Relaxed structures: In2Se3-up on MgPSe3

In the stack, the two sheets are strained by up to about 3% to share a cell.

The stack (In18Mg8P8Se51), relaxed in r2SCAN+rVV10:
85
Lattice="12.4442 0 0 -6.2221 10.777 0 0 0 27.706" pbc="T T F"
Se 1.013 1.768 6.973
Se 7.236 1.77 6.975
Se -2.091 3.624 6.968
Se 4.137 3.624 6.977
Se 1.069 5.384 6.974
Se 7.292 5.382 6.973
Se -2.093 7.16 6.972
Se 4.129 7.154 6.97
Se -5.197 9.016 6.971
Se 1.025 9.009 6.973
Se -2.038 10.775 6.972
Se 4.184 10.771 6.971
P -0.005 3.592 7.598
P 6.223 3.593 7.607
P -3.11 8.983 7.598
P 3.114 8.978 7.597
Mg 3.111 1.795 8.664
Mg 9.333 1.796 8.663
Mg 0 7.184 8.666
Mg 6.221 7.185 8.662
Mg 0 0 8.788
Mg -3.108 5.385 8.787
Mg 3.112 5.389 8.788
Mg -0.005 10.776 8.787
P -0.006 3.592 9.825
P 6.225 3.594 9.839
P -3.111 8.981 9.825
P 3.114 8.979 9.824
Se 8.311 0.024 10.433
Se 2.082 3.555 10.438
Se 8.252 7.187 10.429
Se 2.098 0.021 10.473
Se 5.154 1.806 10.481
Se 11.375 1.802 10.471
Se 8.314 3.56 10.471
Se -1.008 5.419 10.468
Se 5.206 5.415 10.479
Se 2.046 7.194 10.472
Se -1.031 8.941 10.475
Se 5.196 8.96 10.468
Se 0.31 0.171 14.012
Se 4.456 0.169 14.01
Se 8.61 0.174 14.045
Se -1.765 3.761 14.01
Se 2.391 3.765 14.042
Se 6.527 3.762 14.013
Se -3.831 7.357 14.041
Se 0.307 7.353 14.011
Se 4.457 7.35 14.013
In 2.385 1.362 15.292
In 6.524 1.372 15.291
In 10.687 1.373 15.287
In 0.306 4.962 15.288
In 4.464 4.963 15.294
In 8.606 4.951 15.286
In 2.382 8.544 15.287
In -1.756 8.557 15.289
In 6.529 8.555 15.286
Se 0.309 2.565 16.942
Se 4.458 2.564 16.944
Se 8.606 2.568 16.944
Se -1.763 6.156 16.941
Se 2.385 6.159 16.945
Se 6.534 6.157 16.941
Se -3.837 9.75 16.943
Se 0.309 9.75 16.942
Se 4.458 9.748 16.941
In 0.309 2.565 19.464
In 4.461 2.563 19.463
In 8.605 2.567 19.465
In -1.766 6.156 19.463
In 2.384 6.16 19.466
In 6.531 6.156 19.463
In 0.309 9.75 19.465
In 4.46 9.749 19.461
In -3.839 9.752 19.464
Se 0.31 0.172 20.642
Se 4.458 0.17 20.643
Se 8.606 0.17 20.639
Se -1.765 3.763 20.642
Se 2.386 3.762 20.639
Se 6.531 3.763 20.643
Se -3.839 7.355 20.64
Se 0.307 7.354 20.641
Se 4.46 7.355 20.642
